Relaxed structures from a DFT study of these cases:
- a single Cu adatom on bare α-Al2O3(0001)
- a 2-atom Cu cluster on bare α-Al2O3(0001)
- a 3-atom Cu cluster on bare α-Al2O3(0001)
- a 4-atom Cu cluster on bare α-Al2O3(0001)
- a 5-atom Cu cluster on bare α-Al2O3(0001)
- a 6-atom Cu cluster on bare α-Al2O3(0001)

They can include metastable forms and reference structures, such as a clean host or a free molecule. Learned potentials proposed many of the starting structures, and made any amorphous part.

A slab (Al56Cu4O84), relaxed in rev-vdW-DF2 with the first 35 atoms held:
144
Lattice="12.5758 0 0 -6.2879 10.891 0 0 0 25.3" pbc="T T F"
Al 0.001 0 2
Al 8.085 1.556 2
Al 3.594 3.112 2
Al -0.897 4.668 2
Al 7.187 6.224 2
Al 2.696 7.78 2
Al -1.796 9.336 2
O 11.002 0.59 2.137
O 1.299 1.069 2.137
O 3.871 1.453 2.137
O 6.511 2.146 2.137
O 9.383 2.625 2.137
O -0.621 3.009 2.137
O 2.019 3.702 2.137
O 4.892 4.181 2.137
O 7.464 4.565 2.137
O -2.472 5.258 2.137
O 0.401 5.737 2.137
O 2.972 6.121 2.137
O 5.612 6.814 2.137
O -4.091 7.293 2.137
O -1.519 7.677 2.137
O 1.121 8.369 2.137
O 3.994 8.848 2.137
O 6.565 9.233 2.137
O -3.37 9.925 2.137
O -0.498 10.404 2.137
O 2.074 10.789 2.137
Al 5.39 1.038 3.002
Al 0.899 2.593 3.002
Al 8.984 4.149 3.002
Al 4.492 5.705 3.002
Al 0.001 7.261 3.002
Al -4.49 8.817 3.002
Al 3.594 10.373 3.002
Al 2.696 0.518 3.302
Al 10.78 2.074 3.303
Al 6.289 3.633 3.301
Al 1.798 5.188 3.302
Al -2.695 6.743 3.305
Al 5.391 8.297 3.304
Al 0.899 9.854 3.304
O 4.275 0.061 4.301
O 6.793 0.556 4.302
O 9.596 0.936 4.305
O -0.217 1.619 4.303
O 2.3 2.11 4.292
O 5.107 2.482 4.29
O 7.871 3.175 4.303
O 10.385 3.668 4.304
O 0.609 4.05 4.301
O 3.374 4.734 4.292
O 5.897 5.227 4.292
O 8.7 5.603 4.301
O -1.114 6.286 4.306
O 1.395 6.788 4.299
O 4.208 7.16 4.298
O 6.974 7.848 4.296
O -3.086 8.338 4.303
O -0.284 8.714 4.306
O 2.472 9.399 4.307
O 4.994 9.896 4.301
O -4.775 10.27 4.301
Al 8.086 1.555 5.199
Al 3.595 3.111 5.177
Al -0.899 4.666 5.202
Al 7.184 6.231 5.194
Al 2.698 7.777 5.199
Al -1.796 9.337 5.203
Al -6.287 10.887 5.203
Al 5.39 1.031 5.618
Al 0.897 2.586 5.612
Al 8.989 4.153 5.616
Al 4.489 5.713 5.639
Al 0 7.265 5.613
Al -4.49 8.817 5.621
Al 3.594 10.373 5.622
O 8.368 0.107 6.522
O 11.175 0.486 6.52
O 1.119 0.972 6.516
O 3.886 1.659 6.517
O 6.691 2.04 6.508
O 9.195 2.539 6.537
O -0.61 3.221 6.52
O 2.193 3.583 6.483
O 4.719 4.058 6.456
O 7.473 4.771 6.508
O -2.292 5.149 6.517
O 0.232 5.658 6.541
O 2.948 6.346 6.482
O 5.808 6.701 6.496
O 8.306 7.196 6.515
O -1.507 7.881 6.526
O 3.808 8.755 6.508
O 6.572 9.437 6.518
O -3.193 9.819 6.518
O -0.677 10.307 6.518
O 1.278 8.241 6.564
Al 6.274 3.647 7.418
Al 2.699 0.527 7.519
Al 10.784 2.076 7.526
Al 1.833 5.17 7.473
Al -2.704 6.743 7.518
Al 5.388 8.279 7.523
Al 0.902 9.858 7.53
Al 8.081 1.562 7.808
Al 3.604 3.129 7.771
Al -0.887 4.669 7.809
Al 7.161 6.224 7.805
Al 2.731 7.769 7.807
Al -1.799 9.344 7.806
Al -6.286 10.889 7.806
O 3.24 4.676 8.551
O 4.246 7.326 8.626
O 6.967 0.459 8.694
O 9.6 1.15 8.695
O -0.392 1.529 8.686
O 2.497 2.019 8.679
O 5.136 2.705 8.676
O 7.658 3.105 8.706
O -2.006 3.56 8.696
O 0.647 4.266 8.682
O 6.015 5.104 8.666
O 8.691 5.809 8.68
O -1.303 6.19 8.687
O 6.787 7.742 8.695
O -2.912 8.227 8.686
O -0.279 8.942 8.697
O 2.301 9.297 8.688
O 5.173 9.781 8.688
O -4.763 10.485 8.688
O -2.2 10.865 8.695
O 1.604 6.672 8.8
Al -0.006 7.275 8.79
Al 5.388 1.031 8.929
Al 0.915 2.598 8.865
Al 8.995 4.156 8.884
Al -4.491 8.819 8.865
Al 3.597 10.375 8.874
Al 4.452 5.722 9.281
Cu 6.1 3.846 10.334
Cu 2.498 6.054 10.645
Cu 4.354 5.015 11.628
Cu 5.932 3.423 12.551

A slab (Al56Cu5O84, net moment 1 μB), relaxed in r2SCAN+rVV10 with the first 35 atoms held:
145
Lattice="12.5758 0 0 -6.2879 10.891 0 0 0 25.3" pbc="T T F"
Al 0.001 0 2
Al 8.085 1.556 2
Al 3.594 3.112 2
Al -0.897 4.668 2
Al 7.187 6.224 2
Al 2.696 7.78 2
Al -1.796 9.336 2
O 11.002 0.59 2.137
O 1.299 1.069 2.137
O 3.871 1.453 2.137
O 6.511 2.146 2.137
O 9.383 2.625 2.137
O -0.621 3.009 2.137
O 2.019 3.702 2.137
O 4.892 4.181 2.137
O 7.464 4.565 2.137
O -2.472 5.258 2.137
O 0.401 5.737 2.137
O 2.972 6.121 2.137
O 5.612 6.814 2.137
O -4.091 7.293 2.137
O -1.519 7.677 2.137
O 1.121 8.369 2.137
O 3.994 8.848 2.137
O 6.565 9.233 2.137
O -3.37 9.925 2.137
O -0.498 10.404 2.137
O 2.074 10.789 2.137
Al 5.39 1.038 3.002
Al 0.899 2.593 3.002
Al 8.984 4.149 3.002
Al 4.492 5.705 3.002
Al 0.001 7.261 3.002
Al -4.49 8.817 3.002
Al 3.594 10.373 3.002
Al 2.695 0.522 3.285
Al 10.777 2.071 3.286
Al 6.288 3.633 3.288
Al 1.801 5.179 3.28
Al -2.701 6.742 3.284
Al 5.395 8.299 3.283
Al 0.902 9.861 3.278
O 4.273 0.069 4.279
O 6.784 0.561 4.277
O 9.591 0.93 4.279
O -0.21 1.627 4.28
O 2.299 2.125 4.28
O 5.102 2.487 4.277
O 7.868 3.171 4.289
O 10.378 3.665 4.283
O 0.601 4.064 4.3
O 3.375 4.732 4.277
O 5.897 5.227 4.282
O 8.697 5.6 4.284
O -1.11 6.28 4.29
O 1.399 6.79 4.269
O 4.216 7.151 4.262
O 6.987 7.844 4.278
O -3.067 8.335 4.301
O -0.297 8.711 4.286
O 2.466 9.386 4.282
O 4.995 9.895 4.277
O -4.77 10.269 4.283
Al 2.728 7.764 5.138
Al 0.002 0.004 5.174
Al 8.079 1.55 5.184
Al 3.598 3.117 5.179
Al -0.93 4.648 5.195
Al 7.188 6.225 5.186
Al -1.797 9.37 5.191
Al 0.003 7.256 5.484
Al 5.388 1.06 5.587
Al 0.899 2.597 5.589
Al 8.967 4.138 5.599
Al 4.507 5.695 5.618
Al -4.484 8.81 5.592
Al 3.595 10.381 5.612
O 8.346 0.112 6.447
O 2.969 6.343 6.44
O 3.797 8.726 6.431
O 11.194 0.49 6.455
O 1.122 0.98 6.477
O 3.879 1.66 6.483
O 6.677 2.031 6.498
O 9.199 2.518 6.492
O -0.602 3.238 6.497
O 2.192 3.599 6.475
O 4.706 4.062 6.454
O 7.463 4.772 6.488
O -2.304 5.13 6.477
O 5.799 6.719 6.458
O 8.308 7.196 6.493
O 1.226 8.216 6.515
O 6.581 9.441 6.468
O -3.173 9.797 6.487
O -0.691 10.318 6.471
O 0.229 5.731 6.55
O -1.424 7.839 6.565
Al 0.89 9.892 7.437
Al 2.696 0.534 7.481
Al 10.767 2.041 7.502
Al 6.271 3.651 7.502
Al 1.85 5.17 7.471
Al -2.731 6.711 7.529
Al 5.391 8.302 7.451
Al 2.738 7.775 7.69
Al 8.105 1.54 7.778
Al 3.61 3.147 7.768
Al -0.916 4.647 7.808
Al 7.136 6.217 7.779
Al -1.794 9.352 7.815
Al 6.272 10.889 7.751
Al -0.048 7.26 8.093
O 2.325 9.344 8.499
O 6.965 0.44 8.646
O 9.614 1.075 8.629
O -0.394 1.524 8.629
O 2.483 2.022 8.622
O 5.109 2.708 8.645
O 7.679 3.067 8.639
O -2.038 3.538 8.649
O 0.64 4.257 8.633
O 3.234 4.691 8.588
O 6.005 5.132 8.616
O 8.67 5.794 8.646
O -1.303 6.192 8.601
O 1.551 6.698 8.59
O 4.218 7.345 8.611
O 6.77 7.758 8.63
O -2.929 8.232 8.633
O -0.231 8.911 8.608
O 5.136 9.782 8.573
O -4.772 10.48 8.614
O -2.193 10.877 8.643
Al 5.395 1.056 8.774
Al 0.905 2.593 8.776
Al 8.966 4.141 8.814
Al -4.504 8.821 8.78
Al 3.618 10.349 9.168
Al 4.495 5.7 9.259
Cu 1.746 9.058 10.413
Cu 1.981 6.55 10.477
Cu 3.959 8.126 10.58
Cu 3.962 6.006 11.651
Cu 2.375 7.878 12.32

A slab (Al56Cu5O84, net moment 1 μB), relaxed in r2SCAN+rVV10 with the first 35 atoms held:
145
Lattice="12.5758 0 0 -6.2879 10.891 0 0 0 25.3" pbc="T T F"
Al 0.001 0 2
Al 8.085 1.556 2
Al 3.594 3.112 2
Al -0.897 4.668 2
Al 7.187 6.224 2
Al 2.696 7.78 2
Al -1.796 9.336 2
O 11.002 0.59 2.137
O 1.299 1.069 2.137
O 3.871 1.453 2.137
O 6.511 2.146 2.137
O 9.383 2.625 2.137
O -0.621 3.009 2.137
O 2.019 3.702 2.137
O 4.892 4.181 2.137
O 7.464 4.565 2.137
O -2.472 5.258 2.137
O 0.401 5.737 2.137
O 2.972 6.121 2.137
O 5.612 6.814 2.137
O -4.091 7.293 2.137
O -1.519 7.677 2.137
O 1.121 8.369 2.137
O 3.994 8.848 2.137
O 6.565 9.233 2.137
O -3.37 9.925 2.137
O -0.498 10.404 2.137
O 2.074 10.789 2.137
Al 5.39 1.038 3.002
Al 0.899 2.593 3.002
Al 8.984 4.149 3.002
Al 4.492 5.705 3.002
Al 0.001 7.261 3.002
Al -4.49 8.817 3.002
Al 3.594 10.373 3.002
Al 2.695 0.516 3.283
Al 10.781 2.075 3.287
Al 6.293 3.625 3.282
Al 1.79 5.187 3.281
Al -2.692 6.741 3.285
Al 5.393 8.303 3.285
Al 0.898 9.859 3.286
O 4.277 0.064 4.277
O 6.791 0.568 4.28
O 9.592 0.935 4.286
O -0.218 1.617 4.28
O 2.289 2.113 4.265
O 5.1 2.509 4.286
O 7.873 3.179 4.276
O 10.383 3.675 4.276
O 0.614 4.048 4.279
O 3.385 4.729 4.276
O 5.895 5.235 4.285
O 8.702 5.602 4.278
O -1.104 6.284 4.281
O 1.422 6.783 4.299
O 4.197 7.156 4.288
O 6.961 7.825 4.297
O -3.09 8.335 4.281
O -0.28 8.706 4.279
O 2.477 9.404 4.281
O 4.994 9.894 4.281
O -4.784 10.257 4.276
Al 3.565 3.095 5.147
Al 0 -0.001 5.178
Al 8.082 1.567 5.185
Al -0.899 4.662 5.176
Al 7.211 6.205 5.194
Al 2.697 7.812 5.193
Al -1.789 9.336 5.172
Al 4.493 5.705 5.498
Al 5.402 1.041 5.615
Al 0.884 2.59 5.614
Al 8.994 4.143 5.591
Al 0.005 7.259 5.585
Al -4.498 8.81 5.584
Al 3.592 10.389 5.592
O 1.121 0.954 6.449
O 3.859 1.685 6.428
O 8.366 0.107 6.488
O 11.18 0.481 6.481
O 6.702 2.054 6.461
O 9.205 2.535 6.489
O -0.627 3.229 6.458
O 2.213 3.592 6.451
O 4.704 4.167 6.539
O 7.49 4.774 6.476
O -2.293 5.148 6.48
O 0.226 5.64 6.478
O 3.047 6.274 6.546
O 5.72 6.665 6.539
O 8.287 7.192 6.484
O -1.501 7.879 6.48
O 1.307 8.237 6.498
O 3.8 8.765 6.476
O 6.577 9.436 6.49
O -3.199 9.807 6.464
O -0.679 10.291 6.455
Al 2.699 0.515 7.413
Al 10.796 2.08 7.487
Al 6.31 3.609 7.519
Al 1.764 5.15 7.462
Al -2.679 6.741 7.478
Al 5.387 8.333 7.515
Al 0.883 9.882 7.497
Al 3.597 3.073 7.714
Al 0.017 0.038 7.766
Al 8.068 1.551 7.771
Al -0.883 4.644 7.762
Al 7.21 6.212 7.8
Al 2.694 7.796 7.803
Al -1.784 9.364 7.753
Al 4.529 5.727 8.146
O 4.106 0.022 8.563
O 6.925 0.466 8.624
O 9.602 1.148 8.629
O -0.375 1.556 8.606
O 2.421 2.007 8.585
O 5.104 2.648 8.57
O -2.006 3.559 8.641
O 0.644 4.204 8.604
O 3.223 4.64 8.612
O 6.064 5.104 8.597
O 8.732 5.806 8.639
O -1.283 6.18 8.62
O 1.573 6.65 8.633
O 4.225 7.361 8.597
O 6.803 7.759 8.62
O -2.903 8.24 8.613
O -0.277 8.925 8.632
O 2.292 9.322 8.645
O 5.179 9.813 8.636
O -4.746 10.493 8.628
O 7.696 3.075 8.65
Al 0.001 7.263 8.746
Al 8.995 4.144 8.78
Al -4.479 8.829 8.753
Al 3.598 10.386 8.787
Al 5.388 1.044 9.149
Al 0.854 2.592 9.213
Cu 3.097 1.578 10.414
Cu 2.733 4.262 10.426
Cu 4.984 0.99 11.634
Cu 1.441 2.779 11.647
Cu 3.834 3.041 12.06

A slab (Al56Cu5O84, net moment 1 μB), relaxed in r2SCAN+rVV10 with the first 35 atoms held:
145
Lattice="12.5758 0 0 -6.2879 10.891 0 0 0 25.3" pbc="T T F"
Al 0.001 0 2
Al 8.085 1.556 2
Al 3.594 3.112 2
Al -0.897 4.668 2
Al 7.187 6.224 2
Al 2.696 7.78 2
Al -1.796 9.336 2
O 11.002 0.59 2.137
O 1.299 1.069 2.137
O 3.871 1.453 2.137
O 6.511 2.146 2.137
O 9.383 2.625 2.137
O -0.621 3.009 2.137
O 2.019 3.702 2.137
O 4.892 4.181 2.137
O 7.464 4.565 2.137
O -2.472 5.258 2.137
O 0.401 5.737 2.137
O 2.972 6.121 2.137
O 5.612 6.814 2.137
O -4.091 7.293 2.137
O -1.519 7.677 2.137
O 1.121 8.369 2.137
O 3.994 8.848 2.137
O 6.565 9.233 2.137
O -3.37 9.925 2.137
O -0.498 10.404 2.137
O 2.074 10.789 2.137
Al 5.39 1.038 3.002
Al 0.899 2.593 3.002
Al 8.984 4.149 3.002
Al 4.492 5.705 3.002
Al 0.001 7.261 3.002
Al -4.49 8.817 3.002
Al 3.594 10.373 3.002
Al 2.696 0.522 3.286
Al 10.781 2.075 3.279
Al 6.286 3.632 3.282
Al 1.799 5.183 3.285
Al -2.698 6.742 3.287
Al 5.392 8.298 3.287
Al 0.901 9.855 3.277
O 4.269 0.068 4.277
O 6.783 0.558 4.258
O 9.602 0.93 4.258
O -0.206 1.621 4.281
O 2.294 2.121 4.281
O 5.097 2.493 4.278
O 7.87 3.184 4.259
O 10.387 3.675 4.277
O 0.606 4.056 4.292
O 3.375 4.729 4.282
O 5.891 5.231 4.283
O 8.697 5.606 4.289
O -1.113 6.288 4.29
O 1.402 6.784 4.284
O 4.211 7.153 4.278
O 6.98 7.842 4.293
O -3.074 8.334 4.307
O -0.295 8.703 4.286
O 2.479 9.382 4.279
O 5 9.888 4.283
O -4.771 10.267 4.296
Al 8.083 1.559 5.111
Al 0.007 0 5.183
Al 3.589 3.112 5.183
Al -0.914 4.665 5.184
Al 7.182 6.221 5.189
Al 2.715 7.767 5.178
Al -1.795 9.362 5.182
Al 0.003 7.251 5.535
Al 5.38 1.056 5.606
Al 0.91 2.593 5.583
Al 8.972 4.16 5.603
Al 4.497 5.703 5.591
Al -4.487 8.809 5.607
Al 3.606 10.36 5.596
O 8.355 0.107 6.388
O 11.206 0.479 6.435
O 6.705 2.06 6.419
O 9.2 2.521 6.42
O -0.694 10.29 6.431
O 1.111 0.992 6.517
O 3.862 1.669 6.462
O -0.613 3.216 6.48
O 2.185 3.59 6.49
O 4.704 4.083 6.48
O 7.458 4.773 6.475
O -2.292 5.129 6.484
O 0.213 5.676 6.515
O 2.988 6.327 6.475
O 5.782 6.701 6.496
O 8.312 7.189 6.506
O 1.266 8.249 6.49
O 3.791 8.739 6.479
O 6.575 9.437 6.501
O -3.18 9.8 6.5
O -1.423 7.844 6.594
Al 0.898 9.892 7.338
Al 10.767 2.05 7.357
Al 2.722 0.525 7.509
Al 6.274 3.612 7.455
Al 1.811 5.181 7.499
Al -2.713 6.707 7.535
Al 5.374 8.311 7.509
Al 8.086 1.551 7.639
Al 3.62 3.084 7.775
Al -0.926 4.648 7.783
Al 7.185 6.202 7.776
Al 2.707 7.791 7.774
Al -1.784 9.379 7.806
Al 6.259 10.879 7.783
Al -0.037 7.256 8.347
O 6.93 0.463 8.47
O 9.619 1.08 8.46
O 4.143 0.015 8.638
O 2.482 1.999 8.646
O 5.143 2.648 8.603
O 7.702 3.06 8.599
O 10.511 3.515 8.631
O 0.608 4.233 8.617
O 3.202 4.622 8.63
O 6.065 5.09 8.638
O -1.315 6.164 8.642
O 1.557 6.686 8.586
O 6.785 7.742 8.639
O -2.91 8.237 8.645
O 2.302 9.357 8.603
O 5.109 9.802 8.638
O -4.774 10.476 8.638
O -0.443 1.534 8.658
Al 0.902 2.577 8.721
O 8.693 5.762 8.657
O 4.209 7.359 8.65
O -0.221 8.951 8.65
Al 4.494 5.697 8.783
Al -4.492 8.815 8.789
Al 8.966 4.144 9.128
Al 5.434 1.043 9.178
Al 3.583 10.403 9.191
Cu 1.056 9.995 10.139
Cu 10.178 2.167 10.236
Cu 7.788 2.393 10.555
Cu 8.902 0.486 11.331
Cu 6.394 0.742 11.512

A slab (Al56Cu5O84, net moment 1 μB), relaxed in r2SCAN+rVV10 with the first 35 atoms held:
145
Lattice="12.5758 0 0 -6.2879 10.891 0 0 0 25.3" pbc="T T F"
Al 0.001 0 2
Al 8.085 1.556 2
Al 3.594 3.112 2
Al -0.897 4.668 2
Al 7.187 6.224 2
Al 2.696 7.78 2
Al -1.796 9.336 2
O 11.002 0.59 2.137
O 1.299 1.069 2.137
O 3.871 1.453 2.137
O 6.511 2.146 2.137
O 9.383 2.625 2.137
O -0.621 3.009 2.137
O 2.019 3.702 2.137
O 4.892 4.181 2.137
O 7.464 4.565 2.137
O -2.472 5.258 2.137
O 0.401 5.737 2.137
O 2.972 6.121 2.137
O 5.612 6.814 2.137
O -4.091 7.293 2.137
O -1.519 7.677 2.137
O 1.121 8.369 2.137
O 3.994 8.848 2.137
O 6.565 9.233 2.137
O -3.37 9.925 2.137
O -0.498 10.404 2.137
O 2.074 10.789 2.137
Al 5.39 1.038 3.002
Al 0.899 2.593 3.002
Al 8.984 4.149 3.002
Al 4.492 5.705 3.002
Al 0.001 7.261 3.002
Al -4.49 8.817 3.002
Al 3.594 10.373 3.002
Al 2.695 0.522 3.286
Al 10.777 2.071 3.287
Al 6.288 3.633 3.29
Al 1.801 5.179 3.281
Al -2.701 6.742 3.286
Al 5.395 8.299 3.284
Al 0.902 9.861 3.279
O 4.273 0.069 4.279
O 6.785 0.561 4.277
O 9.59 0.93 4.28
O -0.211 1.627 4.28
O 2.299 2.125 4.281
O 5.102 2.487 4.277
O 7.868 3.171 4.29
O 10.379 3.664 4.283
O 0.602 4.065 4.301
O 3.375 4.731 4.278
O 5.898 5.227 4.283
O 8.698 5.601 4.284
O -1.109 6.28 4.291
O 1.4 6.789 4.27
O 4.215 7.152 4.263
O 6.986 7.844 4.278
O -3.067 8.335 4.302
O -0.297 8.711 4.287
O 2.465 9.386 4.282
O 4.995 9.895 4.278
O -4.77 10.269 4.283
Al 2.727 7.765 5.138
Al 0.003 0.004 5.174
Al 8.079 1.55 5.186
Al 3.598 3.117 5.18
Al -0.93 4.648 5.196
Al 7.189 6.226 5.186
Al -1.797 9.37 5.191
Al 0.003 7.257 5.487
Al 5.388 1.06 5.589
Al 0.899 2.597 5.591
Al 8.966 4.138 5.601
Al 4.507 5.694 5.62
Al -4.483 8.81 5.594
Al 3.594 10.381 5.613
O 8.346 0.111 6.449
O 2.969 6.343 6.442
O 3.798 8.728 6.432
O 11.194 0.491 6.456
O 1.121 0.981 6.478
O 3.878 1.66 6.484
O 6.677 2.03 6.5
O 9.199 2.518 6.495
O -0.603 3.238 6.498
O 2.191 3.599 6.476
O 4.707 4.062 6.455
O 7.464 4.771 6.49
O -2.304 5.129 6.479
O 5.799 6.719 6.458
O 8.308 7.196 6.494
O 1.227 8.217 6.516
O 6.581 9.44 6.469
O -3.174 9.798 6.487
O -0.691 10.318 6.472
O 0.23 5.732 6.553
O -1.425 7.838 6.565
Al 0.889 9.891 7.44
Al 2.696 0.533 7.482
Al 10.766 2.041 7.504
Al 6.271 3.65 7.503
Al 1.85 5.169 7.473
Al -2.731 6.711 7.53
Al 5.392 8.302 7.451
Al 2.738 7.776 7.69
Al 8.105 1.539 7.781
Al 3.611 3.147 7.77
Al -0.916 4.647 7.81
Al 7.135 6.216 7.781
Al -1.795 9.352 7.815
Al 6.272 10.89 7.752
Al -0.049 7.26 8.098
O 2.325 9.344 8.504
O 6.967 0.44 8.65
O 9.615 1.074 8.631
O -0.394 1.524 8.632
O 2.484 2.022 8.625
O 5.11 2.708 8.648
O 7.679 3.067 8.642
O 0.64 4.257 8.636
O 3.235 4.691 8.591
O 6.004 5.131 8.619
O 8.669 5.794 8.648
O -1.304 6.192 8.603
O 1.552 6.699 8.595
O 4.221 7.344 8.61
O 6.769 7.758 8.634
O -2.93 8.232 8.635
O -0.234 8.911 8.606
O 5.136 9.781 8.575
O -4.772 10.481 8.616
O -2.194 10.877 8.645
O -2.039 3.537 8.652
Al 5.395 1.055 8.777
Al 0.905 2.593 8.779
Al 8.965 4.141 8.817
Al -4.505 8.821 8.783
Al 3.62 10.349 9.172
Al 4.496 5.699 9.263
Cu 1.803 9.07 10.435
Cu 1.998 6.561 10.476
Cu 3.992 8.112 10.574
Cu 3.965 6.003 11.658
Cu 2.427 7.868 12.329

A slab (Al56Cu5O84, net moment 1 μB), relaxed in PBEsol with the first 35 atoms held:
145
Lattice="12.5758 0 0 -6.2879 10.891 0 0 0 25.3" pbc="T T F"
Al 0.001 0 2
Al 8.085 1.556 2
Al 3.594 3.112 2
Al -0.897 4.668 2
Al 7.187 6.224 2
Al 2.696 7.78 2
Al -1.796 9.336 2
O 11.002 0.59 2.137
O 1.299 1.069 2.137
O 3.871 1.453 2.137
O 6.511 2.146 2.137
O 9.383 2.625 2.137
O -0.621 3.009 2.137
O 2.019 3.702 2.137
O 4.892 4.181 2.137
O 7.464 4.565 2.137
O -2.472 5.258 2.137
O 0.401 5.737 2.137
O 2.972 6.121 2.137
O 5.612 6.814 2.137
O -4.091 7.293 2.137
O -1.519 7.677 2.137
O 1.121 8.369 2.137
O 3.994 8.848 2.137
O 6.565 9.233 2.137
O -3.37 9.925 2.137
O -0.498 10.404 2.137
O 2.074 10.789 2.137
Al 5.39 1.038 3.002
Al 0.899 2.593 3.002
Al 8.984 4.149 3.002
Al 4.492 5.705 3.002
Al 0.001 7.261 3.002
Al -4.49 8.817 3.002
Al 3.594 10.373 3.002
Al 2.697 0.521 3.298
Al 10.781 2.075 3.291
Al 6.286 3.631 3.294
Al 1.799 5.183 3.297
Al -2.698 6.742 3.299
Al 5.392 8.298 3.299
Al 0.901 9.855 3.289
O 4.267 0.069 4.286
O 6.781 0.556 4.267
O 9.605 0.93 4.267
O -0.208 1.623 4.291
O 2.293 2.119 4.29
O 5.098 2.494 4.286
O 7.87 3.187 4.268
O 10.387 3.673 4.287
O 0.608 4.057 4.302
O 3.373 4.729 4.293
O 5.89 5.228 4.292
O 8.699 5.608 4.298
O -1.114 6.29 4.298
O 1.403 6.782 4.292
O 4.213 7.152 4.287
O 6.979 7.843 4.303
O -3.075 8.333 4.319
O -0.293 8.704 4.293
O 2.478 9.383 4.287
O 5 9.885 4.293
O -4.769 10.268 4.308
Al 8.083 1.559 5.123
Al 0.005 0 5.197
Al 3.589 3.11 5.197
Al -0.914 4.667 5.199
Al 7.182 6.219 5.203
Al 2.716 7.767 5.191
Al -1.795 9.362 5.196
Al 0.003 7.252 5.545
Al 5.382 1.055 5.622
Al 0.908 2.594 5.591
Al 8.973 4.16 5.62
Al 4.496 5.702 5.604
Al -4.488 8.81 5.621
Al 3.605 10.36 5.612
O 8.352 0.108 6.402
O 6.707 2.064 6.433
O 9.202 2.519 6.437
O -0.695 10.287 6.449
O 11.207 0.478 6.451
O 1.11 1 6.544
O 3.86 1.668 6.479
O -0.61 3.215 6.503
O 2.179 3.587 6.514
O 4.704 4.084 6.502
O 7.457 4.775 6.492
O -2.29 5.131 6.503
O 0.214 5.68 6.532
O 2.989 6.324 6.495
O 5.779 6.7 6.518
O 8.314 7.191 6.53
O 1.265 8.247 6.508
O 3.791 8.736 6.496
O 6.575 9.435 6.524
O -3.182 9.801 6.524
O -1.419 7.844 6.615
Al 10.767 2.05 7.385
Al 0.901 9.892 7.364
Al 2.725 0.525 7.539
Al 6.274 3.611 7.479
Al 1.81 5.182 7.527
Al 5.37 8.311 7.538
Al -2.711 6.706 7.566
Al 8.086 1.552 7.662
Al 3.621 3.081 7.802
Al -0.929 4.651 7.813
Al 7.187 6.199 7.802
Al 2.706 7.791 7.8
Al -1.78 9.383 7.836
Al 6.252 10.878 7.812
Al -0.035 7.256 8.338
O 6.929 0.461 8.494
O 9.619 1.081 8.487
O 5.146 2.651 8.636
O 7.695 3.059 8.627
O 0.609 4.242 8.647
O 1.56 6.684 8.618
O 2.298 9.358 8.631
O 4.143 0.015 8.678
O -0.456 1.532 8.687
O 2.492 1.993 8.682
Al 0.903 2.574 8.662
O 10.512 3.511 8.668
O 3.194 4.617 8.663
O 6.073 5.082 8.672
O 8.695 5.764 8.695
O -1.316 6.167 8.678
O 4.208 7.368 8.687
O 6.776 7.736 8.673
O -2.9 8.232 8.679
O -0.214 8.955 8.684
O 5.106 9.798 8.676
O -4.775 10.486 8.67
Al 4.494 5.696 8.762
Al -4.492 8.815 8.764
Al 5.439 1.046 9.226
Al 8.963 4.141 9.175
Al 3.579 10.407 9.242
Cu 1.05 10 10.156
Cu 10.152 2.164 10.262
Cu 7.771 2.389 10.581
Cu 8.886 0.482 11.36
Cu 6.389 0.736 11.547
